Relaxed surfaces of Mg5Nb3O12 (R3c)

Miller indices refer to the conventional cell with roughly a = 10.4 Å, c = 14.0 Å. A slab's termination, or an adsorbate's site, needn't be the most stable one. Unless it was free, the lattice is the bulk crystal's, which may come from another functional.

A (01-12) slab (20 Mg, 12 Nb and 48 O atoms, net moment 3.5 μB), relaxed in PBEsol with the first 36 atoms held:
80
Lattice="7.59 0 0 0 10.3707 0 0 0 25.7194" pbc="T T F"
O 1.237 7.055 11.038
O 5.032 8.501 11.038
O 1.266 1.847 11.133
O 5.061 3.338 11.133
Nb 3.063 2.524 11.295
Nb 6.858 2.661 11.295
Nb 6.828 7.731 11.272
Nb 3.033 7.825 11.272
Mg 4.709 0.023 11.763
Mg 0.914 5.162 11.763
Mg 0.74 0 11.864
Mg 4.535 5.185 11.864
O 6.474 0.944 12.091
O 2.679 4.241 12.091
O 6.364 6.079 12.148
O 2.569 9.477 12.148
O 3.602 6.805 12.81
O 7.397 8.752 12.81
O 3.64 1.557 12.909
O 7.434 3.628 12.909
O 1.097 0.675 13.815
O 4.892 4.51 13.815
O 0.905 5.923 13.761
O 4.7 9.633 13.761
Mg 6.576 0 14.116
Mg 2.781 5.185 14.116
Nb 6.669 5.207 14.105
Nb 2.874 10.349 14.105
Mg 4.352 7.725 14.442
Mg 0.557 7.831 14.442
Mg 0.589 2.517 14.466
Mg 4.384 2.669 14.466
O 6.205 1.84 14.934
O 2.41 3.346 14.934
O 6.194 6.944 14.9
O 2.399 8.613 14.9
O 4.087 6.717 7.572
O 0.292 8.839 7.572
O 1.402 0.836 8.279
O 5.197 4.349 8.279
O 1.549 5.585 8.282
O 5.344 9.972 8.282
Nb 3.478 5.327 8.549
Nb 7.273 10.229 8.549
Mg 6.967 5.202 8.779
Mg 1.158 7.53 8.783
Mg 4.953 8.026 8.783
Mg 3.172 10.354 8.779
Mg 1.111 2.591 9.107
Mg 4.906 2.594 9.107
O 6.751 1.87 9.317
O 2.956 3.315 9.317
O 6.703 7.056 9.375
O 2.908 8.501 9.375
O 3.946 1.08 10.224
O 0.151 4.106 10.224
O 3.814 6.099 10.227
O 0.019 9.457 10.227
O 3.362 0.941 15.647
O 7.157 4.245 15.647
O 3.408 6.362 15.71
O 7.203 9.194 15.71
O 0.74 1.858 16.561
O 4.535 3.327 16.561
O 0.692 6.956 16.844
Nb 2.388 7.797 16.772
Nb 6.183 7.759 16.772
O 4.487 8.6 16.844
Nb 6.263 2.452 16.887
Nb 2.468 2.733 16.887
Mg 4.144 5.203 17.139
Mg 0.349 10.353 17.139
Mg 3.993 0.101 17.434
Mg 0.198 5.085 17.434
O 5.997 0.754 17.621
O 2.202 4.431 17.621
O 5.875 6.134 17.63
O 2.081 9.423 17.63
O 3.117 1.674 18.2
O 6.912 3.512 18.2

A (01-12) slab (20 Mg, 12 Nb and 48 O atoms, net moment 3.8 μB), relaxed in PBEsol with the first 36 atoms held:
80
Lattice="7.59 0 0 0 10.3707 0 0 0 25.8189" pbc="T T F"
O 1.742 1.87 11.038
O 5.537 3.316 11.038
O 1.77 7.033 11.133
O 5.565 8.523 11.133
Nb 7.333 2.546 11.272
Nb 3.538 2.639 11.272
Nb 3.568 7.71 11.295
Nb 7.363 7.846 11.295
Mg 5.214 5.208 11.763
Mg 1.419 10.348 11.763
Mg 5.04 0 11.864
Mg 1.245 5.185 11.864
O 6.869 0.894 12.148
O 3.074 4.292 12.148
O 6.979 6.129 12.091
O 3.184 9.427 12.091
O 4.107 1.619 12.81
O 0.312 3.566 12.81
O 4.144 6.743 12.909
O 0.349 8.813 12.909
O 1.41 0.738 13.761
O 5.205 4.448 13.761
O 1.601 5.861 13.815
O 5.396 9.696 13.815
Mg 3.286 0 14.116
Nb 7.174 0.022 14.105
Nb 3.379 5.164 14.105
Mg 7.081 5.185 14.116
Mg 4.857 2.54 14.442
Mg 1.062 2.646 14.442
Mg 1.094 7.702 14.466
Mg 4.889 7.854 14.466
O 6.699 1.758 14.9
O 2.904 3.427 14.9
O 6.71 7.025 14.934
O 2.915 8.531 14.934
O 4.566 1.541 7.519
O 5.692 9.579 8.247
O 2.029 0.444 8.272
O 5.863 4.679 8.274
O 1.843 5.95 8.286
Nb 3.964 0.165 8.519
Nb 0.015 5.265 8.749
Mg 7.466 0.027 8.756
Mg 5.411 2.787 8.816
Mg 3.588 5.162 8.831
Mg 1.647 2.308 8.982
Mg 1.634 7.794 9.076
Mg 5.352 7.868 9.109
O 7.209 7.146 9.154
O 7.232 1.916 9.275
O 3.383 3.301 9.347
O 3.444 8.523 9.256
O 4.344 0.929 10.193
O 0.612 4.184 10.168
O 4.469 6.274 10.184
O 0.65 9.278 10.193
O 3.869 6.105 15.614
O 0.098 9.422 15.599
O 3.916 1.159 15.697
O 0.161 4.021 15.697
O 5.035 8.494 16.529
O 1.242 7.01 16.595
Nb 2.946 2.635 16.725
O 5.015 3.378 16.749
O 1.284 1.754 16.752
Nb 6.781 7.639 16.885
Nb 2.957 7.935 16.903
Nb 6.82 2.714 16.972
Mg 4.754 0.006 17.073
Mg 0.806 5.106 17.347
Mg 0.686 10.308 17.42
Mg 4.519 5.264 17.454
O 6.427 0.948 17.557
O 2.686 4.23 17.619
O 6.409 6.013 17.638
O 2.72 9.636 17.619
O 3.617 6.859 18.185
O 7.42 8.728 18.18
O 7.478 3.602 18.365

A (10-11) slab (20 Mg, 12 Nb and 48 O atoms, net moment 1.9 μB), relaxed in PBEsol with the first 35 atoms held:
80
Lattice="7.59 0 0 -0.5048 7.5731 0 0 0 29.9728" pbc="T T F"
Mg 0.914 2.768 11.649
Mg 4.352 6.475 11.616
Mg 4.535 2.858 11.702
O 5.061 1.06 12.548
O 2.679 2.377 12.545
O 0.905 4.745 12.463
O 6.194 6.274 12.499
Nb 6.858 0.715 13.152
Mg 2.781 4.499 13.244
Nb 6.669 4.505 13.22
Nb 3.063 0.621 13.252
O 4.892 3.817 13.529
O 3.418 6.422 13.538
O 1.266 0.039 13.634
O -0.155 2.553 13.553
O 6.474 0.119 14.948
O 7.13 5.001 15.024
O 3.64 1.136 15.062
O 2.41 3.836 15.144
Mg 4.384 3.031 15.317
Mg 0.589 2.927 15.428
Mg 4.204 6.822 15.395
Mg 0.235 6.881 15.481
O 6.205 2.804 16.242
O 1.097 1.191 16.324
O 4.527 4.998 16.278
O 2.064 6.476 16.327
Nb 2.528 4.706 16.931
Nb 2.874 0.925 17.031
Mg 6.576 0.949 17.023
Nb 6.323 4.642 16.999
O 4.7 0.185 17.317
O 0.732 4.008 17.332
O 6.892 6.461 17.309
O 3.335 2.757 17.413
O 6.559 7.209 7.533
O 4.173 0.658 7.655
O 2.843 3.293 7.673
Mg 4.759 2.539 7.822
Mg 4.823 6.569 7.874
Mg 1.074 2.447 8.043
Mg 0.639 6.485 8.05
O 6.695 2.45 8.509
O 4.986 4.588 8.51
O 2.525 6.018 8.676
O 1.585 0.738 8.882
Nb 2.953 4.292 9.332
Nb 3.437 0.524 9.42
Mg 7.042 0.504 9.425
Nb 6.673 4.235 9.442
O 3.916 2.319 9.848
O 1.235 3.565 9.813
O -0.239 5.956 9.828
O 4.695 7.267 9.844
O 3.621 4.646 11.121
O 6.422 3.609 11.266
O 2.408 7.421 11.279
O 0.103 0.895 11.362
Mg 0.576 6.568 11.552
O 5.908 4.134 18.723
O 3.08 5.153 18.71
O 2.277 0.294 18.814
O 7.196 1.518 18.845
Mg 0.026 6.798 19.171
Mg 3.946 6.909 19.226
Mg 4.09 3.332 19.344
Mg 0.424 3.396 19.3
O 4.565 1.428 20.139
O 5.733 6.782 20.147
O 2.207 2.893 20.237
O 0.421 5.175 20.229
Nb 6.487 1.234 20.534
Nb 2.494 0.974 20.659
Mg 2.377 4.969 20.777
O 4.33 4.459 21.03
O 0.662 0.59 21.118
O 6.74 2.994 21.132
O 2.781 6.913 21.072
Nb 6.133 4.986 21.177
O 6.372 5.512 22.79

A (21-31) slab (40 Mg, 24 Nb and 96 O atoms, net moment 6.2 μB), relaxed in PBEsol with the first 63 atoms held:
160
Lattice="7.59 0 0 1.5143 17.3513 0 0 0 28.4114" pbc="T T F"
O 3.988 10.359 11.635
O 7.241 4.587 11.932
O 4.172 13.29 12.011
Mg 0.004 0.005 12.13
Nb 3.706 0.001 12.105
Nb 0.762 8.614 12.06
Nb 4.557 8.587 12.149
O 4.406 3.622 12.273
O 4.675 6.603 12.268
O 1.396 12.312 12.392
O 1.621 15.142 12.425
O 2.558 8.161 12.724
O 6.998 16.867 12.684
O 2.193 5.187 13.045
Mg 3.237 11.641 13.001
O 6.829 13.958 13.001
Mg 6.171 3.034 13.054
Mg 2.55 3.124 13.106
Mg 7.032 11.609 13.102
O 7.545 7.071 13.343
O 4.455 15.74 13.255
O 3.245 1.233 13.514
O 7.783 9.777 13.493
Nb 5.032 13.91 13.696
Mg 4.304 5.272 13.779
Nb 8.006 5.255 13.796
Nb 1.237 13.869 13.826
O 0.721 3.128 14.044
O 5.021 8.929 13.988
O 5.191 11.813 13.985
O 0.375 0.236 14.13
O 6.18 4.713 14.377
O 3.034 13.512 14.424
O 5.848 1.776 14.643
O 2.89 10.422 14.618
Mg 7.506 16.939 14.636
Mg 2.881 8.287 14.747
Mg 6.85 8.391 14.756
Mg 3.711 16.893 14.781
O 3.483 3.542 14.934
O 7.967 12.399 14.856
O 8.25 15.121 15.231
O 3.667 6.473 15.31
Nb 0.257 1.798 15.359
Nb 4.052 1.77 15.448
Mg 1.014 10.54 15.429
Nb 4.716 10.535 15.404
O 5.415 14.157 15.572
O 5.684 17.137 15.567
O 0.891 5.495 15.691
O 1.116 8.325 15.724
O 2.053 1.344 16.023
O 6.493 10.051 15.983
Mg 2.733 4.824 16.3
O 6.324 7.141 16.3
O 3.203 15.721 16.344
Mg 6.528 4.793 16.401
Mg 7.181 13.568 16.353
Mg 3.559 13.658 16.405
O 7.04 0.254 16.641
O 3.95 8.923 16.554
O 7.278 2.96 16.792
O 4.255 11.768 16.813
O 4.549 5.399 7.568
O 1.516 13.781 7.627
O 5.082 8.48 7.658
Mg 7.082 13.316 7.925
O 5.095 13.709 7.978
O 6.99 15.47 8.146
Mg 2.67 4.726 8.228
O 2.408 6.793 8.166
O 4.427 17.007 8.19
Mg 5.894 10.165 8.3
Mg 3.304 12.884 8.329
Mg 6.169 4.755 8.432
Nb 4.328 7.076 8.548
O 7.401 11.428 8.565
O 3.09 2.852 8.802
O 4.379 11.119 8.833
Nb 5.193 15.484 8.794
O 0.582 4.602 8.945
Nb 1.328 15.145 8.965
Mg 0.659 6.624 9.077
O 0.404 1.771 9.272
O 6.189 6.523 9.33
Mg 2.297 1.056 9.448
O 3.225 14.843 9.447
O 5.827 3.29 9.675
Mg 6.163 1.082 9.941
Mg 3.062 10.024 9.862
O 2.467 12.087 9.949
O 7.875 13.832 10.015
O 3.577 5.188 10.059
O 3.785 8.09 10.195
O 8.398 16.593 10.192
Nb 8.229 11.86 10.331
Nb 4.029 3.374 10.388
Nb 0.332 3.229 10.458
O 4.239 1.208 10.618
Mg 4.742 11.971 10.633
O 1.196 9.872 10.673
O 5.547 15.664 10.675
O 0.934 7.006 10.924
O 2.046 3.002 11.182
O 6.567 11.645 11.234
O 3.444 17.229 11.29
Mg 6.473 6.403 11.354
Mg 3.409 15.088 11.44
Mg 2.781 6.366 11.479
O 6.349 8.548 11.499
Mg 7.352 15.188 11.48
O 6.992 1.896 11.638
Nb 4.548 7.079 16.999
Mg 5.315 15.817 17.023
Nb 0.756 7.086 17.121
Nb 1.422 15.743 17.095
O 4.471 2.101 17.245
O 4.676 5.037 17.312
O 1.419 10.773 17.381
O 1.731 13.637 17.391
O 7.164 15.269 17.633
O 2.549 6.766 17.724
Mg 7.115 10.159 17.947
O 6.868 12.314 17.94
Mg 6.265 1.638 18.043
Mg 2.487 1.655 18.015
O 2.407 3.716 17.994
O 7.481 5.593 18.146
Mg 3.074 9.981 18.189
O 4.53 14.137 18.318
O 7.7 8.305 18.391
Nb 5.005 12.267 18.522
O 4.658 17.101 18.466
Mg 0.458 3.752 18.565
Nb 1.302 12.299 18.811
Nb 4.237 3.849 18.946
O 4.945 7.334 18.91
O 5.256 10.362 18.888
O 0.713 1.805 19.074
O 6.042 3.394 19.148
O 1.855 15.873 19.16
O 3.11 11.93 19.267
Mg 6.825 6.817 19.613
Mg 7.411 15.153 19.607
Mg 3.837 15.454 19.59
Mg 2.93 6.805 19.703
O 5.961 0.308 19.754
O 3.67 2.097 19.807
O 8.204 10.611 19.833
O 2.886 8.882 19.978
O 8.221 13.46 20.046
Nb 0.358 0.294 20.092
Mg 4.911 8.952 20.134
Nb 3.973 0.197 20.159
O 3.862 5.12 20.157
O 1.115 6.98 20.472
O 5.748 15.684 20.501
Nb 0.895 8.884 20.613
O 3.571 17.158 20.847
O 6.643 8.486 20.921

A (12-32) slab (40 Mg, 24 Nb and 96 O atoms, net moment 5.5 μB), relaxed in PBEsol with the first 74 atoms held:
160
Lattice="11.085 0 0 0.6913 12.8328 0 0 0 28.4718" pbc="T T F"
Mg 5.894 2.228 11.568
O 7.778 7.294 11.587
O 2.225 7.464 11.568
Mg 6.24 8.645 11.568
Mg 6.788 12.068 11.735
Mg 0.9 5.529 11.825
Mg 6.421 5.653 11.776
Mg 1.224 11.984 11.838
O 2.969 4.81 11.936
O 8.604 4.77 11.919
O 10.502 6.947 11.884
O 4.864 6.925 11.958
O 3.887 1.634 12.356
O 9.496 1.736 12.41
O 0.205 3.778 12.549
O 5.712 3.944 12.67
O 6.742 0.915 12.89
O 1.167 0.989 12.854
Nb 8.947 6.591 13.036
Nb 3.059 0.064 13.117
Nb 8.581 0.175 13.075
Nb 3.384 6.516 13.129
O 5.306 11.69 13.103
O 10.752 11.768 13.105
Mg 4.066 9.885 13.231
Mg 3.721 3.431 13.258
O 0.551 9.103 13.344
O 2.581 11.301 13.343
Mg 9.38 3.546 13.377
Mg 9.726 9.962 13.377
O 6.057 9.168 13.539
O 8.114 11.231 13.498
O 1.546 6.114 13.777
O 7.055 6.057 13.837
O 3.315 8.204 14.139
O 8.95 8.2 14.096
O 9.775 5.385 14.298
O 4.3 5.406 14.412
Nb 6.22 4.418 14.536
O 2.236 3.104 14.641
O 7.768 3.273 14.622
Mg 0.697 4.454 14.623
Nb 6.565 10.799 14.561
Mg 1.043 10.87 14.623
Mg 0.878 1.463 14.83
Mg 1.245 7.878 14.789
Mg 6.442 1.338 14.879
O 4.96 2.757 14.938
Mg 6.766 7.793 14.892
O 3.061 0.579 14.974
O 8.512 0.619 14.991
O 10.407 2.734 15.012
O 10.121 10.276 15.41
O 4.645 10.378 15.464
O 6.439 12.42 15.603
O 0.86 12.586 15.724
O 1.891 9.557 15.944
O 7.4 9.632 15.908
Nb 3.405 2.4 16.09
Nb 3.73 8.818 16.129
Nb 8.927 2.326 16.184
O 10.848 7.5 16.157
O 5.21 7.577 16.159
Nb 9.293 8.706 16.171
Mg 9.609 5.694 16.285
Mg 9.954 12.073 16.312
O 6.093 4.913 16.398
Mg 4.183 5.772 16.431
O 8.124 7.111 16.397
Mg 4.529 12.188 16.431
O 0.515 4.977 16.593
O 2.571 7.041 16.552
O 7.088 1.924 16.831
O 1.512 1.866 16.891
O 6.336 7.259 7.231
O 5.778 4.428 7.581
O 5.1 1.001 7.732
Nb 5.739 6.055 8.44
Mg 6.519 8.926 8.36
O 5.247 10.589 8.406
Mg 5.827 2.735 8.521
O 2.329 11.098 8.467
O 7.916 11.809 8.56
Nb 6.13 12.373 8.736
Mg 11.327 6.284 8.762
Mg 0.862 9.666 8.767
O 8.44 9.03 8.945
O 10.523 11.044 8.908
Mg 0.886 12.297 8.955
O 9.483 5.747 9.231
O 3.875 5.891 9.205
O 11.248 8.037 9.595
O 5.698 7.792 9.675
Nb 3.772 10.891 9.719
O 1.275 5.084 9.829
O 7.441 2.633 9.857
O 4.425 3.035 9.888
O 6.858 5.265 9.865
Nb 8.848 10.613 9.894
O 10.043 3.008 10.14
Nb 8.602 4.312 10.086
Nb 3.007 4.353 10.078
Mg 9.198 7.638 10.173
O 5.46 0.529 10.39
Mg 3.499 1.261 10.388
Mg 8.893 1.277 10.355
Mg 3.88 7.676 10.362
O 10.885 0.541 10.452
O 1.951 2.555 10.46
O 1.406 10.216 10.781
O 7.1 10.394 10.79
O 3.288 12.386 10.983
O 4.234 9.641 11.111
O 8.898 12.403 11.122
O 9.831 9.557 11.31
Nb 0.363 2.225 11.433
Nb 0.663 8.653 11.5
O 3.443 3.96 17.03
O 8.905 3.991 17.181
O 4.277 1.17 17.365
Nb 0.76 0.215 17.522
Mg 6.174 0.177 17.503
O 9.819 1.146 17.477
O 2.911 11.912 17.586
Nb 1.106 6.596 17.692
Mg 6.629 6.605 17.718
Mg 6.449 3.608 17.874
O 9.248 9.341 17.916
Mg 7.107 9.915 17.936
O 3.749 9.281 18.021
O 11.259 11.389 18.045
O 8.373 11.782 17.953
Mg 1.729 9.972 18.077
O 5.661 11.387 18.078
Mg 1.202 3.611 18.228
O 4.634 6.112 18.51
O 0.915 8.261 18.589
O 6.657 8.243 18.705
O 10.218 6.441 18.811
O 1.953 5.499 18.888
Nb 9.232 4.827 18.954
O 7.408 5.072 18.969
Nb 9.753 11.362 19.241
Mg 3.881 1.671 19.304
O 5.194 3.182 19.288
O 10.454 3.428 19.337
Mg 4.89 7.985 19.326
O 0.641 0.765 19.363
Mg 10.171 8.336 19.351
Nb 4.264 10.938 19.394
Mg 9.974 1.574 19.459
O 2.564 3.065 19.526
Nb 3.842 4.592 19.542
O 2.388 10.756 19.867
O 4.216 12.732 20.195
O 9.13 0.034 20.257
O 9.825 9.961 20.388
O 4.955 9.695 20.456
Mg 2.318 12.535 20.557
O 3.966 5.176 21.163
